Relaxed point defects in Ti2GeSi (P21/m)

Each is one defect in a periodic cell, named by the atoms that it adds and removes. Nearby atoms may have rearranged, and its site needn't be the most stable one. Unless it was free, the lattice is the bulk crystal's, which may come from another functional.

One interstitial O atom (Ge12OSi12Ti24), relaxed in r2SCAN with the lattice free:
49
Lattice="5.0476 -3.735 6.6064 -5.0589 -3.6997 6.6254 0.0386 -11.1635 -0.0064" pbc="T T T"
Ti 0.632 -10.212 1.089
Ti 0.645 -6.539 1.112
Ti 0.658 -2.809 1.075
Ge 0.842 -12.113 2.933
Ge 0.826 -8.396 2.969
Ge 0.803 -4.672 2.965
Ge -0.811 -10.289 3.574
Ge -0.838 -2.782 3.595
Ge -0.82 -6.529 3.684
Ti 1.832 -10.264 4.523
Ti -3.186 -10.233 4.541
Ti 1.827 -6.547 4.541
Ti 1.815 -2.81 4.528
Ti -3.234 -2.748 4.511
Ti -3.22 -6.514 4.583
Ti -0.583 -8.502 5.44
Ti -0.625 -12.106 5.476
Ti -0.69 -4.564 5.463
Si -3.248 -12.082 6.321
Si 1.823 -12.126 6.304
Si -3.326 -8.398 6.31
Si 1.868 -8.425 6.317
Si 1.769 -4.67 6.306
Si -3.356 -4.548 6.294
Si -1.961 -6.334 6.849
Si 3.242 -13.975 6.866
Si -1.813 -13.925 6.875
Si -1.807 -10.283 6.897
Si 3.261 -10.283 6.887
Si 3.257 -6.532 6.867
O -0.834 -7.545 7.159
Ti 0.64 -13.96 7.698
Ti 0.67 -10.322 7.73
Ti 0.718 -6.505 7.776
Ti 3.227 -15.839 8.636
Ti -1.834 -15.752 8.656
Ti -1.834 -12.112 8.686
Ti 3.223 -12.118 8.671
Ti -1.834 -8.423 8.708
Ti 3.213 -8.412 8.664
Ge 0.826 -15.782 9.582
Ge 0.828 -12.121 9.596
Ge 0.822 -8.415 9.622
Ge -0.846 -6.49 10.212
Ge -0.813 -13.952 10.258
Ge -0.821 -10.262 10.264
Ti -0.64 -15.827 12.099
Ti -0.669 -12.115 12.112
Ti -0.714 -8.351 12.081

One interstitial H atom (Ge16HSi16Ti32), relaxed in r2SCAN with the lattice free:
65
Lattice="-10.0854 0 0.0033 -5.0346 -7.3516 -6.6257 10.0691 0 13.2514" pbc="T T T"
Ti -9.46 -6.429 -5.528
Ti -4.42 -6.437 -5.53
Ge -9.282 -4.586 -3.662
Ge -4.236 -4.595 -3.655
Ge -10.915 -6.432 -2.989
Ge -5.87 -6.437 -2.986
Ti -8.265 -6.427 -2.081
Ti -3.222 -6.429 -2.079
Ti -8.255 -2.77 -2.069
Ti -3.22 -2.759 -2.075
Ti -10.737 -4.59 -1.119
Ti -5.691 -4.596 -1.115
Si -8.309 -4.583 -0.292
Si -3.257 -4.6 -0.288
Si -8.292 -0.92 -0.286
Si -3.251 -0.92 -0.291
Si -6.899 -6.403 0.258
Si -1.809 -6.424 0.272
Si -6.861 -2.757 0.281
Si -1.824 -2.759 0.276
Ti -4.429 -6.479 1.089
Ti 0.62 -6.434 1.096
Ti -4.425 -2.762 1.098
Ti 0.615 -2.754 1.096
Ti -6.896 -4.597 2.061
Ti -1.849 -4.595 2.063
Ti -6.893 -0.92 2.064
Ti -1.852 -0.92 2.059
Ge -4.247 -4.605 2.964
Ge 0.798 -4.596 2.97
Ge -4.242 -0.92 2.97
Ge 0.8 -0.92 2.97
Ge -5.881 -6.441 3.633
Ge -0.835 -6.436 3.636
Ge -5.88 -2.759 3.637
Ge -0.836 -2.754 3.639
Ti -3.23 -2.764 4.545
Ti 1.812 -2.762 4.547
Ti -3.221 -6.421 4.557
Ti 1.814 -6.432 4.551
Ti -5.703 -4.601 5.507
Ti -0.657 -4.595 5.511
Ti -5.684 -0.92 5.512
Ti -0.641 -0.92 5.544
Si -3.275 -4.608 6.334
Si 1.778 -4.591 6.337
Si -3.251 -0.92 6.33
Si 1.848 -0.92 6.299
Si -1.827 -6.434 6.906
Si 3.211 -6.432 6.902
Si -1.865 -2.788 6.884
Si 3.225 -2.767 6.897
H -0.285 -0.92 7.432
Ti 5.655 -2.757 7.722
Ti 0.605 -2.712 7.715
Ti -1.862 -4.594 8.687
Ti 3.185 -4.596 8.689
Ti -1.843 -0.92 8.664
Ti 3.183 -0.92 8.675
Ge 5.841 -0.92 9.596
Ge 0.836 -0.92 9.672
Ge -0.846 -2.75 10.258
Ge 4.2 -2.755 10.261
Ti -0.664 -0.92 12.147
Ti 4.381 -0.92 12.141

One interstitial N atom (Ge16NSi16Ti32), relaxed in r2SCAN with the lattice free:
65
Lattice="-10.0946 0.0081 0.0092 -5.0292 -7.3213 -6.676 10.0704 -0.0093 13.3533" pbc="T T T"
Ti -4.394 -6.401 -5.571
Ti -9.438 -6.394 -5.546
Ge -9.259 -4.558 -3.675
Ge -4.193 -4.568 -3.673
Ge -5.834 -6.385 -3.061
Ge -10.899 -6.391 -3.013
Ti -8.222 -6.412 -2.082
Ti -3.205 -6.419 -2.084
Ti -8.23 -2.775 -2.033
Ti -3.212 -2.765 -2.038
Ti -10.721 -4.583 -1.098
Ti -5.682 -4.618 -1.112
Si -8.297 -4.582 -0.268
Si -3.255 -4.622 -0.253
Si -3.234 -0.922 -0.259
Si -8.261 -0.917 -0.25
Si -6.916 -6.421 0.257
Si -1.769 -6.416 0.294
Si -6.839 -2.768 0.307
Si -1.814 -2.772 0.3
Ti -4.456 -6.587 1.119
Ti 0.658 -6.444 1.131
Ti -4.408 -2.77 1.13
Ti 0.636 -2.77 1.106
Ti -6.873 -4.634 2.078
Ti -1.832 -4.608 2.09
Ti -6.85 -0.918 2.078
Ti -1.824 -0.924 2.082
Ge -4.226 -4.614 2.992
Ge 0.839 -4.603 3.004
Ge -4.221 -0.923 3
Ge 0.859 -0.925 2.957
Ge -0.799 -2.781 3.617
Ge -5.86 -6.415 3.73
Ge -0.827 -6.41 3.703
Ge -5.86 -2.768 3.668
Ti -3.195 -6.387 4.648
Ti 1.827 -6.407 4.636
Ti 1.833 -2.756 4.588
Ti -3.18 -2.749 4.605
Ti -0.551 -0.923 5.401
Ti -5.704 -0.914 5.532
Ti -5.676 -4.581 5.577
Ti -0.645 -4.549 5.57
Si -3.362 -0.915 6.344
Si 1.919 -0.932 6.334
Si -3.249 -4.575 6.412
Si 1.79 -4.557 6.418
Si -1.847 -2.704 6.946
Si -1.8 -6.396 6.985
Si 3.228 -6.406 6.975
Si 3.28 -2.762 6.967
N -0.738 -1.017 7.33
Ti 5.712 -2.731 7.81
Ti 0.611 -2.623 7.816
Ti -1.834 -4.531 8.746
Ti 3.206 -4.568 8.765
Ti 3.173 -0.929 8.765
Ti -1.869 -0.928 8.923
Ge 5.804 -0.926 9.74
Ge 0.863 -0.924 9.86
Ge -0.825 -2.758 10.408
Ge 4.209 -2.766 10.376
Ti -0.642 -0.926 12.308
Ti 4.399 -0.927 12.263

One interstitial B atom (BGe16Si16Ti32), relaxed in r2SCAN with the lattice free:
65
Lattice="-10.0672 0 0.0149 -5.0178 -7.4113 -6.6208 10.0356 0 13.2417" pbc="T T T"
Ti -9.413 -6.495 -5.525
Ti -4.379 -6.481 -5.537
Ge -9.245 -4.635 -3.656
Ge -4.195 -4.687 -3.6
Ge -10.874 -6.496 -2.967
Ge -5.847 -6.505 -2.975
Ti -8.237 -6.483 -2.075
Ti -3.195 -6.503 -2.061
Ti -8.243 -2.758 -2.102
Ti -3.194 -2.801 -2.071
Ti -10.696 -4.609 -1.12
Ti -5.652 -4.635 -1.117
Si -8.23 -4.572 -0.349
Si -3.231 -4.621 -0.285
Si -8.266 -0.927 -0.303
Si -3.231 -0.927 -0.305
Si -6.844 -6.447 0.273
Si -1.824 -6.446 0.26
Si -6.821 -2.758 0.265
Si -1.798 -2.768 0.267
Ti -4.404 -6.474 1.096
Ti 0.635 -6.25 1.069
Ti -4.395 -2.77 1.096
Ti 0.639 -2.785 1.084
Ti -6.869 -4.604 2.054
Ti -1.832 -4.61 2.059
Ti -6.864 -0.927 2.061
Ti -1.829 -0.927 2.053
Ge -4.228 -4.631 2.965
Ge 0.823 -4.578 3.021
Ge -4.222 -0.927 2.962
Ge 0.813 -0.927 2.965
Ge -5.867 -6.495 3.607
Ge -0.834 -6.447 3.64
Ge -0.829 -2.76 3.646
Ge -5.856 -2.77 3.654
Ti -3.225 -6.507 4.518
Ti 1.824 -6.465 4.55
Ti -3.219 -2.783 4.545
Ti 1.823 -2.762 4.56
Ti -5.679 -4.656 5.501
Ti -0.634 -4.63 5.504
Ti -0.651 -0.927 5.535
Ti -5.663 -0.927 5.579
Si -3.212 -4.693 6.272
Si 1.786 -4.645 6.335
Si -3.223 -0.927 6.321
Si 1.801 -0.927 6.351
Si -1.803 -6.507 6.886
Si 3.22 -6.498 6.887
Si -1.826 -2.819 6.893
Si 3.194 -2.82 6.881
Ti 5.653 -3.016 7.69
Ti 0.613 -2.792 7.717
B 5.41 -0.927 7.678
Ti -1.851 -4.661 8.675
Ti 3.186 -4.655 8.68
Ti -1.895 -0.927 8.652
Ti 3.257 -0.927 8.65
Ge 0.814 -0.927 9.551
Ge 5.851 -0.927 9.674
Ge -0.849 -2.771 10.228
Ge 4.183 -2.818 10.26
Ti -0.662 -0.927 12.117
Ti 4.373 -0.927 12.088

One interstitial C atom (CGe16Si16Ti32), relaxed in r2SCAN with the lattice free:
65
Lattice="-10.0882 0 0.0214 -5.0239 -7.3191 -6.6795 10.0478 0 13.3589" pbc="T T T"
Ti -4.385 -6.393 -5.579
Ti -9.428 -6.396 -5.543
Ge -9.248 -4.567 -3.665
Ge -4.188 -4.564 -3.675
Ge -5.832 -6.373 -3.075
Ge -10.889 -6.395 -3.008
Ti -8.204 -6.423 -2.064
Ti -3.197 -6.418 -2.092
Ti -8.23 -2.787 -2.021
Ti -3.212 -2.766 -2.038
Ti -10.706 -4.597 -1.082
Ti -5.683 -4.628 -1.101
Si -8.27 -4.607 -0.253
Si -3.25 -4.621 -0.258
Si -3.232 -0.924 -0.256
Si -8.258 -0.924 -0.244
Si -6.853 -6.51 0.294
Si -1.769 -6.423 0.291
Si -6.836 -2.779 0.314
Si -1.811 -2.774 0.299
Ti 0.667 -6.445 1.134
Ti -4.404 -2.772 1.136
Ti 0.639 -2.774 1.101
Ti -4.427 -6.549 1.153
Ti -6.87 -4.641 2.08
Ti -1.838 -4.615 2.084
Ti -6.849 -0.924 2.084
Ti -1.824 -0.924 2.079
Ge -4.224 -4.601 3.014
Ge 0.836 -4.604 3.004
Ge -4.219 -0.924 3.011
Ge 0.852 -0.924 2.951
Ge -0.808 -2.794 3.604
Ge -0.84 -6.403 3.712
Ge -5.865 -2.772 3.672
Ge -5.863 -6.403 3.751
Ti 1.812 -6.401 4.642
Ti 1.827 -2.75 4.588
Ti -3.18 -2.744 4.615
Ti -3.206 -6.381 4.659
Ti -0.569 -0.924 5.352
Ti -5.723 -0.924 5.538
Ti -5.682 -4.571 5.598
Ti -0.659 -4.54 5.578
Si 1.866 -0.924 6.344
Si -3.246 -4.561 6.427
Si 1.774 -4.546 6.422
Si -3.375 -0.924 6.359
Si -1.813 -6.388 6.994
Si 3.213 -6.394 6.978
Si -1.829 -2.658 6.974
Si 3.255 -2.745 6.97
C -0.811 -0.924 7.321
Ti 5.691 -2.723 7.814
Ti 0.597 -2.618 7.832
Ti 3.186 -4.552 8.763
Ti -1.846 -4.526 8.759
Ti 3.15 -0.924 8.774
Ti -1.915 -0.924 8.989
Ge 5.761 -0.924 9.756
Ge 0.835 -0.924 9.867
Ge -0.839 -2.765 10.43
Ge 4.183 -2.764 10.391
Ti -0.662 -0.924 12.322
Ti 4.375 -0.924 12.276
